Relaxed structures from a DFT study of these cases:
- C on O's site with added F near the interface of amorphous Al2O3 on amorphous InGaZnO4
- C on O's site near the interface of amorphous Al2O3 on amorphous InGaZnO4

They can include metastable forms and reference structures, such as a clean host or a free molecule. Learned potentials proposed many of the starting structures, and made any amorphous part.

A periodic cell (Al52CFGa20In20O157Zn20, charge +2, net moment 1 μB), relaxed in r2SCAN:
271
Lattice="11 0 0 0 11 0 0 0 25.6374" pbc="T T T"
O 7.582 9.481 0.221
O 0.279 9.918 0.232
Ga 8.296 3.753 0.304
In 2.575 3.939 0.491
Zn 6.966 0.263 0.633
Zn 3.56 0.528 0.646
O 5.694 7.185 0.641
In 9.422 9.079 1.038
Ga 5.698 5.302 1.057
O 8.977 5.318 1.1
In 10.957 6.13 1.147
In 3.564 7.491 1.069
O 1.384 7.72 1.136
O 5.871 3.228 1.165
O 3.845 5.368 1.329
O 3.115 2.186 1.618
O 9.09 2.64 1.578
Zn 10.989 2.885 1.619
O 3.377 9.801 1.564
O 0.446 0.97 1.736
Zn 1.5 9.662 1.802
O 0.95 4.447 2.167
O 5.872 0.268 2.329
O 8.842 10.6 2.437
Ga 5.827 2.096 2.542
O 9.684 7.533 2.523
O 6.407 5.535 2.845
Zn 8.478 5.803 2.954
Ga 10.412 0.286 3.077
O 4.311 7.678 3.067
Ga 2.872 1.974 3.401
In 4.327 9.853 3.442
Zn 8.878 2.844 3.472
O 0.457 9.722 3.476
O 1.111 6.677 3.705
O 7.179 2.082 3.815
O 4.62 2.647 3.869
Zn 4.997 4.65 3.903
Ga 1.379 4.833 3.949
Ga 10.824 7.969 3.911
O 2.968 0.323 4.145
In 7.422 10.888 4.07
O 9.43 4.5 4.228
In 6.051 7.286 4.241
Zn 2.922 7.084 4.268
O 1.697 2.968 4.361
O 6.088 9.342 4.4
O 10.152 1.453 4.478
O 3.245 5.146 4.569
O 7.96 6.806 4.914
Zn 1.656 10.157 5.003
O 3.006 8.807 5.122
Ga 5.759 2.363 5.442
O 8.866 10.04 5.38
O 6.188 4.186 5.497
Zn 0.153 2.91 5.623
O 10.747 8.093 5.728
O 6.615 0.827 5.888
O 0.892 4.839 5.884
In 8.356 4.921 5.918
O 5.061 6.797 6.089
In 2.828 3.924 6.319
In 8.742 8.183 6.407
In 9.836 0.492 6.456
O 4.186 2.212 6.572
Zn 0.33 6.477 6.654
O 0.908 10.688 6.728
In 3.876 8.221 6.92
O 9.796 2.565 7.037
Zn 2.743 0.812 7.129
O 1.551 2.442 7.159
Zn 5.722 5.271 7.171
O 9.447 6.275 7.327
O 7.071 8.758 7.492
O 4.218 10.195 7.459
O 1.812 7.615 7.574
In 6.419 10.78 7.613
O 7.526 4.341 7.733
Ga 0.856 9.248 7.899
O 4.072 4.403 8.002
O 8.495 0.351 8.102
Ga 4.449 2.55 8.502
In 8.138 2.49 8.493
O 6.131 1.798 8.627
O 10.166 8.984 8.636
In 0.268 2.921 8.763
Zn 8.654 5.43 8.955
O 5.952 6.059 9.002
O 3.379 1.041 9.101
In 6.562 8.037 9.311
O 2.004 9.579 9.361
Ga 4.034 10.158 9.389
O 0.028 0.973 9.48
Zn 2.071 7.434 9.522
O 4.399 8.255 9.468
O 9.491 3.756 9.662
O 5.995 10.29 9.732
Ga 4.59 5.129 9.828
O 1.662 3.823 9.977
In 9.382 10.887 9.969
Zn 1.713 0.372 10.125
O 8.316 7.028 10.148
Ga 9.985 7.886 10.154
O 4.543 3.319 10.305
O 3.156 6.166 10.447
Zn 6.189 1.175 10.539
O 0.423 6.834 10.452
O 8.116 1.485 10.552
Ga 2.902 2.963 11.134
Ga 4.452 7.457 11.209
O 9.703 9.337 11.316
F 3.575 10.224 11.293
In 1.097 5.156 11.575
O 2.1 1.418 11.663
O 5.481 5.952 11.684
In 9.135 2.831 11.758
Zn 7.492 6.279 11.913
O 5.289 1.318 12.227
O 10.96 3.53 12.342
O 5.482 8.58 12.303
O 8.19 4.599 12.405
O 2.828 4.194 12.489
C 2.901 7.802 12.505
Zn 5.142 10.464 12.543
O 10.052 1.024 12.779
Ga 0.841 1.449 12.974
Zn 4.46 4.886 13.096
O 8.101 7.814 13.143
Ga 9.575 8.991 13.137
O 2.857 6.831 13.188
Ga 1.879 9.298 13.353
O 0.318 8.301 13.499
O 0.444 5.64 13.599
Ga 5.945 2.132 13.707
O 7.789 2.262 13.766
Ga 6.538 8.452 13.868
O 1.516 10.927 13.944
O 5.88 3.963 13.966
Al 0.033 4.022 14.147
Al 7.779 4.151 14.062
O 6.311 10.258 14.167
O 0.963 2.54 14.389
Al 0.491 6.962 14.694
O 9.423 9.96 14.66
In 9.294 1.091 14.819
O 9.403 3.84 14.894
O 3.026 9.145 14.925
O 7.442 5.672 15.025
O 4.075 5.801 15.289
O 5.627 7.663 15.317
O 5.323 1.528 15.378
Al 3.622 7.559 15.575
Al 6.189 0.011 15.749
O 1.93 6.83 15.667
O 10.131 7.259 15.734
Al 2.005 10.479 15.701
O 3.064 3.462 15.841
Al 5.784 5.707 15.78
O 0.659 4.337 16.049
Al 1.409 2.571 16.108
Al 2.433 5.099 16.058
Al 8.541 6.552 16.158
Al 9.795 9.027 16.159
O 7.828 0.375 16.278
O 2.285 1.061 16.316
O 0.484 9.702 16.332
Al 4.567 2.806 16.429
O 8.112 8.327 16.365
O 10.518 1.916 16.508
Al 9.759 3.596 16.707
O 5.716 4.154 16.749
O 5.467 9.804 16.816
Al 6.471 8.274 16.974
O 8.882 5.163 17.226
O 8.031 2.847 17.289
O 6.653 6.428 17.354
O 3.895 7.72 17.377
Al 7.229 4.363 17.65
O 2.717 10.167 17.595
Al 7.882 1.197 17.835
O 2.486 5.281 17.836
O 4.295 1.984 17.946
Al 4.181 9.371 17.936
O 1.534 2.638 18.057
Al 0.962 9.628 18.052
Al 2.628 1.117 18.156
Al 2.674 6.907 18.425
O 10.31 3.556 18.507
O 10.132 9.145 18.462
Al 10.876 1.828 18.639
Al 1.132 4.356 18.647
O 1.337 8.01 18.578
O 6.46 0.547 18.662
O 6.68 8.526 18.74
O 0.887 0.243 18.802
O 9.317 0.855 18.788
O 0.094 5.8 18.869
Al 9.434 5.091 19.212
Al 7.169 6.812 19.176
O 7.429 4.796 19.35
O 8.912 6.889 19.316
Al 10.662 7.481 19.269
Al 5.109 1.543 19.492
Al 9.455 10.324 19.648
O 4.519 9.378 19.682
Al 6.359 9.995 19.84
O 3.333 0.899 19.874
O 3.426 6.77 19.998
O 1.854 4.285 20.346
O 0.447 1.939 20.43
O 5.915 6.418 20.372
O 5.988 2.829 20.456
O 7.983 10.187 20.519
Al 0.964 0.223 20.71
Al 6.132 4.648 20.809
Al 4.827 7.787 20.796
O 2.055 9.786 20.845
O 5.555 0.385 20.898
O 9.755 4.75 20.932
O 0.093 7.507 20.992
Al 3.735 10.503 20.979
Al 2.929 5.492 21.103
O 10.446 10.366 21.057
Al 1.281 3.024 21.474
O 6.189 8.811 21.476
O 4.361 4.584 21.642
Al 6.603 1.685 21.827
Al 0.038 5.813 21.814
Al 1.65 8.202 21.782
O 3.593 8.288 22.033
O 8.27 2.362 22.244
O 1.799 6.31 22.179
Al 7.59 9.634 22.156
O 7.182 4.874 22.302
Al 8.872 4.221 22.391
O 0.983 0.5 22.52
O 2.677 2.481 22.495
O 0.41 3.995 22.627
O 3.854 10.964 22.769
Al 4.135 3.38 22.922
Al 10.602 10.258 22.863
O 6.986 0.121 23.013
O 9.063 9.093 22.99
O 5.608 2.419 23.125
O 9.767 5.956 23.086
Al 2.449 0.881 23.306
O 0.763 8.884 23.274
O 5.02 6.461 23.573
Al 6.573 5.779 23.707
Al 4.137 7.928 23.651
Al 5.345 10.847 23.74
Al 9.269 7.477 23.764
Al 8.714 1.742 23.864
O 9.998 0.54 24.182
O 9.314 3.557 24.206
O 7.571 7.185 24.19
Al 0.1 3.942 24.327
O 5.353 9.143 24.258
O 4.059 3.486 24.686
O 2.816 8.045 24.771
O 2.142 0.533 24.96
Al 5.717 2.658 25.013
Al 1.039 8.4 25.007
O 6.691 4.621 25.088
O 5.206 0.827 25.225
O 7.506 1.965 25.165
O 1.005 5.152 25.205
O 10.27 7.663 25.221
Al 6.552 8.237 25.205
O 0.591 2.579 25.331
Al 0.441 0.747 25.497

A periodic cell (Al52CFGa20In20O157Zn20, charge +3), relaxed in r2SCAN:
271
Lattice="11 0 0 0 11 0 0 0 25.6374" pbc="T T T"
O 7.591 9.499 0.217
O 0.286 9.932 0.227
Ga 8.319 3.761 0.297
In 2.594 3.958 0.49
Zn 3.568 0.554 0.65
O 5.718 7.195 0.64
Zn 6.988 0.278 0.667
In 3.592 7.517 1.046
In 9.428 9.104 1.03
Ga 5.713 5.312 1.052
O 9.007 5.324 1.093
O 1.409 7.738 1.138
O 5.872 3.243 1.168
In 10.979 6.151 1.154
O 3.861 5.388 1.34
O 3.113 2.207 1.634
O 9.092 2.655 1.595
Zn 10.991 2.905 1.608
O 3.36 9.836 1.575
O 0.44 0.987 1.735
Zn 1.485 9.68 1.808
O 0.958 4.457 2.173
O 5.851 0.292 2.351
O 8.797 10.636 2.431
O 9.647 7.565 2.519
Ga 5.795 2.124 2.551
O 6.417 5.56 2.846
Zn 8.481 5.826 2.928
O 4.323 7.716 3.045
Ga 10.366 0.336 3.057
Ga 2.846 2.016 3.415
In 4.299 9.899 3.446
Zn 8.844 2.887 3.475
O 0.399 9.757 3.458
O 1.036 6.699 3.681
O 7.149 2.116 3.827
O 4.594 2.694 3.878
Zn 4.97 4.699 3.884
Ga 10.766 8.009 3.92
Ga 1.339 4.866 3.953
Zn 2.865 7.116 4.133
In 7.38 10.925 4.08
O 2.952 0.379 4.192
O 9.42 4.535 4.238
In 6.059 7.328 4.206
O 1.681 3.008 4.402
O 6.039 9.385 4.449
O 10.129 1.493 4.481
O 3.213 5.2 4.548
O 7.952 6.87 4.931
O 2.909 8.831 5.022
Zn 1.588 10.216 4.968
Ga 5.734 2.413 5.445
O 8.809 10.092 5.411
O 6.162 4.235 5.491
Zn 0.11 2.983 5.628
O 10.717 8.161 5.738
O 6.597 0.889 5.918
O 0.866 4.909 5.895
In 8.335 4.985 5.913
O 5.062 6.836 6.056
In 2.804 3.989 6.303
In 9.786 0.562 6.449
In 8.7 8.243 6.438
O 4.152 2.262 6.582
Zn 0.299 6.548 6.661
O 0.899 10.783 6.714
In 3.812 8.243 6.771
O 9.766 2.638 7.049
Zn 2.688 0.905 7.059
Zn 5.692 5.308 7.144
O 1.528 2.545 7.209
O 9.42 6.349 7.344
O 4.22 10.173 7.382
O 1.805 7.711 7.59
O 7.084 8.826 7.613
In 6.415 10.833 7.631
O 7.503 4.4 7.725
Ga 0.86 9.345 7.889
O 4.032 4.454 8.002
O 8.469 0.455 8.121
Ga 4.396 2.612 8.52
In 8.096 2.572 8.526
O 10.142 9.157 8.588
O 6.085 1.904 8.676
In 0.201 3.031 8.753
Zn 8.585 5.515 8.949
O 5.909 6.109 8.956
O 3.363 1.055 9.064
Ga 3.974 10.175 9.246
In 6.413 8.073 9.38
O 2.011 9.722 9.35
Zn 2.032 7.473 9.546
O 0.004 1.121 9.578
O 9.451 3.863 9.71
O 4.333 8.368 9.722
O 5.868 10.393 9.739
Ga 4.559 5.218 9.793
Ga 9.848 8.02 10.043
In 9.382 10.968 9.971
Zn 1.711 0.518 10.11
O 1.478 4.005 10.061
O 8.227 7.107 10.143
O 0.242 6.902 10.212
O 4.379 3.423 10.347
O 3.184 6.258 10.435
Zn 6.121 1.207 10.554
O 8.059 1.513 10.565
Ga 2.711 3.173 11.132
O 9.676 9.393 11.303
In 0.406 5.303 11.514
Ga 4.246 7.501 11.474
O 2.183 1.519 11.696
O 5.543 6.093 11.712
In 9.097 2.755 11.828
F 2.739 9.056 11.771
Zn 7.538 6.308 11.937
O 5.209 1.268 12.257
O 10.916 3.492 12.378
O 8.24 4.618 12.44
C 2.404 5.658 12.388
O 5.244 8.639 12.542
O 3.037 4.501 12.561
Zn 5.125 10.479 12.68
O 10.113 0.956 12.796
O 3.005 6.67 12.928
Ga 0.911 1.312 13.022
O 8.09 7.875 13.116
Ga 9.608 9.015 13.13
Zn 4.787 5.161 13.287
O 0.342 8.198 13.449
Ga 1.921 9.105 13.387
Ga 5.972 2.082 13.707
O 7.816 2.188 13.67
O 10.991 5.618 13.693
Ga 6.555 8.474 13.919
O 1.604 10.812 13.916
O 5.972 3.895 14
Al 7.818 4.129 14.09
Al 10.99 3.948 14.2
O 6.41 10.29 14.207
O 1.034 2.514 14.354
Al 0.438 6.904 14.72
O 9.507 9.931 14.688
In 9.319 1.06 14.833
O 9.376 3.643 14.95
O 3.079 9.05 14.873
O 7.508 5.656 15.06
O 4.192 5.75 15.29
O 5.386 1.519 15.399
O 5.686 7.649 15.361
O 1.987 6.715 15.505
Al 3.676 7.489 15.527
Al 2.071 10.433 15.675
Al 6.247 0.01 15.8
O 3.118 3.428 15.819
Al 5.875 5.728 15.884
O 10.201 7.261 15.877
O 0.692 4.284 16.012
Al 2.463 5.044 16.045
Al 1.452 2.523 16.098
Al 8.592 6.543 16.225
Al 9.85 9.026 16.23
O 7.892 0.353 16.311
O 2.345 1.022 16.289
O 0.562 9.671 16.32
Al 4.623 2.801 16.442
O 8.152 8.33 16.359
O 10.587 1.864 16.528
Al 9.773 3.515 16.756
O 5.775 4.146 16.796
O 5.507 9.785 16.83
Al 6.536 8.284 16.999
O 8.92 5.105 17.241
O 8.074 2.794 17.348
O 3.905 7.678 17.345
O 6.729 6.435 17.389
O 2.776 10.136 17.571
Al 7.284 4.304 17.705
O 2.51 5.258 17.809
Al 7.931 1.149 17.882
O 4.343 1.966 17.944
Al 4.22 9.321 17.936
O 1.593 2.611 18.042
Al 1.027 9.609 18.038
Al 2.684 1.085 18.143
Al 2.712 6.872 18.427
O 10.17 9.132 18.42
O 10.365 3.517 18.523
Al 10.937 1.787 18.64
O 1.379 7.984 18.559
O 6.493 0.515 18.672
Al 1.181 4.318 18.657
O 0.951 0.216 18.794
O 9.377 0.819 18.806
O 6.737 8.517 18.76
O 0.146 5.766 18.869
Al 9.487 5.066 19.222
Al 7.222 6.802 19.204
Al 10.716 7.453 19.25
O 8.968 6.871 19.289
O 7.48 4.782 19.383
Al 5.141 1.521 19.5
O 4.557 9.345 19.681
Al 9.496 10.282 19.653
O 3.38 0.866 19.864
Al 6.394 9.976 19.86
O 3.469 6.741 19.993
O 1.904 4.26 20.346
O 0.502 1.916 20.425
O 5.955 6.405 20.381
O 6.017 2.813 20.457
O 8.024 10.172 20.53
Al 1.008 0.199 20.709
Al 6.162 4.634 20.826
Al 4.864 7.768 20.804
O 2.093 9.765 20.839
O 5.59 0.365 20.908
O 9.791 4.742 20.941
O 0.131 7.493 20.976
O 10.496 10.331 21.049
Al 3.774 10.475 20.986
Al 2.964 5.476 21.111
Al 1.315 3.007 21.479
O 6.224 8.799 21.484
O 4.397 4.574 21.653
Al 6.63 1.676 21.835
Al 0.072 5.806 21.82
Al 1.677 8.191 21.781
O 3.625 8.28 22.027
O 8.294 2.359 22.245
O 1.832 6.302 22.177
Al 7.62 9.63 22.171
O 7.211 4.87 22.314
Al 8.896 4.213 22.396
O 1.014 0.483 22.517
O 2.71 2.466 22.496
O 0.451 3.99 22.628
O 3.883 10.953 22.775
Al 4.16 3.37 22.93
Al 10.631 10.251 22.862
O 7.018 0.122 23.024
O 9.095 9.092 22.997
O 5.631 2.407 23.133
O 9.805 5.955 23.094
Al 2.477 0.869 23.307
O 0.787 8.873 23.271
O 5.047 6.466 23.575
Al 4.165 7.935 23.648
Al 6.6 5.783 23.712
Al 9.3 7.475 23.77
Al 5.372 10.854 23.754
Al 8.73 1.738 23.866
O 10.023 0.547 24.175
O 9.336 3.559 24.204
O 7.599 7.19 24.192
Al 0.122 3.957 24.326
O 5.376 9.147 24.259
O 4.082 3.491 24.692
O 2.839 8.059 24.764
O 2.156 0.544 24.963
Al 5.737 2.66 25.021
Al 1.058 8.409 25.008
O 6.715 4.628 25.095
O 5.226 0.832 25.241
O 7.527 1.974 25.175
O 1.026 5.167 25.211
O 10.293 7.671 25.23
Al 6.577 8.243 25.201
O 0.606 2.594 25.334
Al 0.453 0.763 25.49

A periodic cell (Al52CFGa20In20O157Zn20, charge +3), relaxed in r2SCAN:
271
Lattice="11 0 0 0 11 0 0 0 25.6374" pbc="T T T"
O 7.589 9.486 0.229
O 0.282 9.925 0.241
Ga 8.308 3.75 0.302
In 2.59 3.943 0.489
Zn 6.979 0.269 0.632
Zn 3.571 0.526 0.636
O 5.717 7.186 0.646
In 3.587 7.497 1.045
In 9.428 9.081 1.036
Ga 5.713 5.305 1.056
O 9.006 5.302 1.119
In 10.975 6.137 1.145
O 1.402 7.725 1.14
O 5.881 3.234 1.168
O 3.86 5.373 1.339
O 3.146 2.186 1.619
O 9.093 2.627 1.582
Zn 10.986 2.893 1.609
O 3.378 9.809 1.566
O 0.466 0.981 1.745
Zn 1.504 9.665 1.798
O 0.964 4.44 2.161
O 5.869 0.259 2.336
O 8.837 10.608 2.438
Ga 5.796 2.09 2.531
O 9.677 7.541 2.531
O 6.431 5.531 2.852
Zn 8.511 5.792 2.962
O 4.35 7.689 3.041
Ga 10.407 0.303 3.062
Ga 2.865 1.968 3.391
In 4.34 9.863 3.427
Zn 8.847 2.844 3.459
O 0.442 9.731 3.464
O 1.087 6.668 3.687
O 7.153 2.079 3.809
O 4.611 2.655 3.878
Zn 5.007 4.655 3.895
Ga 1.379 4.831 3.933
Ga 10.823 7.98 3.911
Zn 2.916 7.073 4.149
In 7.427 10.884 4.066
O 2.989 0.336 4.176
In 6.096 7.295 4.199
O 9.448 4.462 4.262
O 1.699 2.962 4.367
O 6.084 9.348 4.43
O 10.14 1.452 4.482
O 3.246 5.15 4.545
O 7.992 6.799 4.919
O 2.961 8.789 5.038
Zn 1.642 10.17 4.966
Ga 5.778 2.351 5.418
O 8.869 10.036 5.395
O 6.204 4.172 5.505
Zn 0.084 2.958 5.574
O 10.787 8.106 5.739
O 6.662 0.843 5.9
O 0.892 4.839 5.869
In 8.357 4.916 5.936
O 5.108 6.786 6.045
In 2.809 3.874 6.248
In 8.774 8.176 6.404
In 9.837 0.505 6.454
O 4.194 2.177 6.57
Zn 0.362 6.476 6.644
O 0.934 10.692 6.717
In 3.86 8.188 6.784
O 9.77 2.586 7.035
Zn 2.716 0.817 7.064
O 1.535 2.431 7.139
Zn 5.719 5.259 7.142
O 9.483 6.27 7.329
O 4.251 10.137 7.374
O 7.109 8.757 7.502
O 1.861 7.612 7.589
In 6.46 10.772 7.598
O 7.514 4.383 7.776
O 4.019 4.381 7.94
Ga 0.883 9.237 7.86
O 8.51 0.36 8.117
Ga 4.457 2.517 8.477
In 8.12 2.504 8.508
O 6.132 1.783 8.647
O 10.206 8.989 8.613
In 0.259 2.922 8.728
Zn 8.727 5.419 8.959
O 5.788 6.091 8.965
O 3.393 0.986 9.094
Ga 4.034 10.142 9.243
In 6.541 7.997 9.27
O 2.057 9.597 9.347
O 0.044 0.976 9.461
Zn 2.094 7.504 9.566
O 4.378 8.302 9.608
O 9.505 3.741 9.674
Ga 4.402 5.126 9.676
O 5.943 10.287 9.715
O 1.661 3.857 9.933
In 9.4 10.905 9.978
Zn 1.704 0.356 10.129
O 8.311 7.022 10.119
Ga 9.984 7.887 10.113
O 4.493 3.347 10.261
O 0.424 6.828 10.413
Zn 6.186 1.103 10.567
O 8.1 1.473 10.565
O 3.167 6.24 10.558
Ga 2.861 2.951 11.098
Ga 4.556 7.414 11.249
O 9.727 9.331 11.288
In 1.024 5.128 11.544
O 2.097 1.408 11.655
O 5.606 5.995 11.746
In 9.129 2.8 11.788
F 2.984 9.958 11.908
Zn 7.583 6.294 11.951
O 5.223 1.26 12.233
O 10.959 3.517 12.344
O 2.847 4.189 12.434
O 8.217 4.59 12.418
O 5.195 8.59 12.493
C 2.746 7.44 12.71
Zn 4.889 10.47 12.713
O 10.07 1.009 12.769
Zn 4.604 4.691 12.848
Ga 0.855 1.45 13.003
O 8.05 7.904 13.085
Ga 9.59 9.019 13.112
O 2.933 6.507 13.32
Ga 1.909 9.384 13.327
O 0.389 8.317 13.431
O 0.423 5.662 13.568
Ga 5.971 2.053 13.71
O 7.81 2.229 13.749
O 5.896 3.891 13.928
Ga 6.496 8.486 13.887
O 1.431 10.953 14.032
Al 7.776 4.139 14.069
Al 0.041 4.043 14.161
O 6.275 10.296 14.177
O 1.01 2.585 14.376
O 9.438 9.954 14.645
Al 0.485 6.983 14.678
In 9.321 1.087 14.832
O 9.403 3.835 14.889
O 3.038 9.153 14.87
O 7.423 5.678 15.01
O 5.332 1.529 15.393
O 5.635 7.696 15.35
O 4.084 5.84 15.452
O 1.93 6.857 15.634
Al 3.638 7.589 15.631
O 10.104 7.272 15.673
Al 1.985 10.49 15.729
Al 6.198 0.02 15.784
Al 5.79 5.739 15.834
O 3.074 3.483 15.858
O 0.662 4.362 16.035
Al 1.428 2.592 16.107
Al 2.456 5.127 16.087
Al 8.525 6.556 16.155
Al 9.789 9.031 16.155
O 7.85 0.363 16.285
O 2.297 1.077 16.328
Al 4.579 2.824 16.435
O 8.116 8.34 16.374
O 0.474 9.688 16.352
O 10.539 1.927 16.486
Al 9.774 3.604 16.708
O 5.756 4.149 16.742
O 5.466 9.819 16.841
Al 6.48 8.297 17.001
O 8.885 5.168 17.213
O 8.057 2.838 17.284
O 6.67 6.449 17.365
O 3.888 7.755 17.418
O 2.708 10.165 17.577
Al 7.254 4.344 17.661
Al 7.902 1.194 17.844
O 2.473 5.307 17.858
O 4.308 2.001 17.952
Al 4.178 9.401 17.965
O 1.538 2.658 18.063
Al 0.955 9.631 18.073
Al 2.635 1.14 18.163
O 10.314 3.563 18.508
Al 2.68 6.923 18.462
O 10.136 9.149 18.491
O 1.339 8.018 18.605
O 6.473 0.556 18.665
Al 10.891 1.84 18.66
Al 1.136 4.37 18.67
O 0.903 0.255 18.809
O 9.338 0.86 18.792
O 6.697 8.539 18.761
O 0.092 5.808 18.882
Al 9.439 5.096 19.23
Al 7.181 6.821 19.188
O 8.919 6.892 19.332
Al 10.664 7.488 19.294
O 7.445 4.796 19.353
Al 5.122 1.553 19.498
O 4.531 9.39 19.701
Al 9.463 10.333 19.665
O 3.349 0.9 19.872
Al 6.371 10.007 19.859
O 3.442 6.777 20.022
O 0.46 1.95 20.44
O 1.865 4.297 20.362
O 5.929 6.423 20.381
O 6 2.837 20.461
O 7.992 10.209 20.536
Al 0.974 0.231 20.721
Al 6.143 4.654 20.818
Al 4.844 7.794 20.811
O 5.569 0.396 20.908
O 9.768 4.751 20.945
O 2.063 9.795 20.853
O 0.101 7.51 21.014
Al 3.745 10.509 20.992
Al 2.943 5.499 21.124
O 10.458 10.376 21.068
Al 1.296 3.031 21.486
O 6.204 8.819 21.49
O 4.377 4.591 21.654
Al 6.617 1.694 21.83
Al 0.054 5.814 21.83
Al 1.661 8.21 21.793
O 3.606 8.306 22.04
O 8.283 2.368 22.248
O 1.814 6.321 22.198
Al 7.606 9.642 22.17
O 7.193 4.879 22.31
Al 8.881 4.224 22.4
O 0.992 0.511 22.528
O 2.692 2.486 22.501
O 0.428 4.003 22.637
O 3.867 10.974 22.779
Al 4.15 3.382 22.927
Al 10.613 10.266 22.872
O 7.006 0.132 23.027
O 9.078 9.099 23.001
O 5.622 2.421 23.131
O 9.781 5.953 23.102
Al 2.46 0.887 23.313
O 0.775 8.896 23.283
O 5.034 6.475 23.584
Al 6.586 5.787 23.712
Al 4.151 7.943 23.652
Al 5.36 10.857 23.744
Al 9.284 7.48 23.766
Al 8.72 1.739 23.865
O 10.008 0.546 24.192
O 9.326 3.557 24.215
O 7.587 7.191 24.195
Al 0.111 3.951 24.333
O 5.364 9.154 24.269
O 4.075 3.493 24.692
O 2.828 8.058 24.77
O 2.148 0.535 24.965
Al 5.73 2.663 25.015
Al 1.049 8.408 25.009
O 6.708 4.628 25.096
O 5.22 0.833 25.233
O 7.516 1.971 25.171
O 1.022 5.159 25.21
O 10.284 7.665 25.228
Al 6.565 8.241 25.204
O 0.606 2.587 25.337
Al 0.449 0.754 25.497
